Relaxed point defects in Pt2In3 (P-3m1)

Each is one defect in a periodic cell, named by the atoms that it adds and removes. Nearby atoms may have rearranged, and its site needn't be the most stable one. Unless it was free, the lattice is the bulk crystal's, which may come from another functional.

One Pt vacancy (In30Pt19), relaxed in r2SCAN:
49
Lattice="6.8505 -3.9551 -5.5677 4.567 7.9103 -5.5677 9.134 0 5.5677" pbc="T T T"
In 9.158 5.288 -9.207
In 9.131 2.639 -7.505
In 13.709 2.632 -7.509
Pt 11.421 1.327 -6.468
Pt 9.142 5.282 -6.489
Pt 13.693 5.272 -6.484
Pt 6.847 1.312 -6.439
In 9.092 -0.018 -5.603
In 6.851 3.97 -5.569
In 11.41 3.96 -5.568
In 15.977 3.961 -5.565
Pt 11.386 -1.311 -4.65
Pt 13.697 2.635 -4.66
Pt 18.276 2.645 -4.658
Pt 6.825 6.613 -4.658
Pt 9.13 2.616 -4.65
In 9.104 -2.62 -3.634
In 6.852 1.3 -3.636
In 11.412 1.316 -3.621
In 15.985 1.317 -3.61
In 4.563 5.27 -3.624
In 9.131 5.276 -3.636
In 13.704 5.283 -3.628
In 6.852 -1.318 -2.049
In 11.412 6.587 -1.951
In 11.421 -1.33 -1.932
In 15.986 -1.319 -1.864
In 4.576 2.64 -1.933
In 9.137 2.643 -1.93
In 13.7 2.637 -1.939
Pt 13.72 -2.639 -0.87
Pt 2.279 1.323 -0.87
Pt 6.862 1.306 -0.918
Pt 11.421 1.317 -0.899
Pt 9.14 5.275 -0.903
Pt 13.695 5.275 -0.901
In 15.983 -3.91 -0.031
In 4.581 -0.003 0.007
In 9.137 0 0.008
In 13.746 -0.029 -0.024
In 6.845 3.944 0.004
In 11.421 3.952 0.013
Pt 6.856 -1.317 0.887
Pt 11.438 -1.294 0.916
Pt 9.126 2.643 0.937
Pt 13.699 2.605 0.917
In 6.852 1.323 1.954
In 11.407 1.33 1.962
In 11.42 -1.324 3.631
